Relaxed structures: I41/amd YSi2(001) on Fm-3m Au(100)

5 cells of YSi2(001) on 9 of Au(100), with [120] along [011]; the film is strained by −1.3% and −1.3% in the plane and +1.9% along its normal. The learned potential PET-MAD placed the film on the substrate, for up to three pairs of terminations. DFT then relaxed up to 6 Å on each side of the interface, with the rest of the substrate held and the rest of the film rigid, and the same atoms of each slab alone.

The strained slab of I41/amd YSi2(001) alone (40 Si and 20 Y atoms), relaxed in r2SCAN+rVV10:
60
Lattice="8.722 0 0 0 8.722 0 0 0 26.88" pbc="T T F"
Si 1.762 0.861 6.909
Si 5.251 2.606 6.909
Si 0.017 4.35 6.909
Si 3.506 6.094 6.909
Si 6.995 7.839 6.909
Y 7.867 1.734 8.041
Y 2.634 3.478 8.041
Y 6.123 5.222 8.041
Y 0.889 6.967 8.041
Y 4.378 8.711 8.041
Si 1.762 0.861 9.191
Si 5.251 2.606 9.191
Si 0.018 4.35 9.191
Si 3.506 6.095 9.191
Si 6.995 7.839 9.191
Si 6.122 0.861 10.45
Si 0.889 2.606 10.45
Si 4.378 4.35 10.45
Si 7.867 6.094 10.45
Si 2.634 7.839 10.45
Y 3.506 1.734 11.623
Y 6.994 3.478 11.623
Y 1.761 5.222 11.623
Y 5.25 6.967 11.623
Y 0.017 8.711 11.623
Si 6.123 0.862 12.786
Si 0.89 2.606 12.786
Si 4.378 4.351 12.786
Si 7.867 6.095 12.786
Si 2.634 7.84 12.786
Si 7.869 1.732 14.084
Si 2.636 3.476 14.084
Si 6.125 5.221 14.084
Si 0.892 6.965 14.084
Si 4.38 8.71 14.084
Y 1.764 0.859 15.209
Y 5.253 2.603 15.209
Y 0.02 4.348 15.209
Y 3.508 6.092 15.209
Y 6.997 7.836 15.209
Si 7.871 1.73 16.411
Si 2.638 3.475 16.411
Si 6.126 5.219 16.411
Si 0.893 6.963 16.411
Si 4.382 8.708 16.411
Si 3.517 1.734 17.69
Si 7.006 3.478 17.69
Si 1.772 5.223 17.69
Si 5.261 6.967 17.69
Si 0.028 8.711 17.69
Y 6.132 0.861 18.872
Y 0.899 2.606 18.872
Y 4.387 4.35 18.872
Y 7.876 6.094 18.872
Y 2.643 7.839 18.872
Si 3.513 1.733 19.986
Si 7.002 3.477 19.986
Si 1.768 5.222 19.986
Si 5.257 6.966 19.986
Si 0.024 8.71 19.986
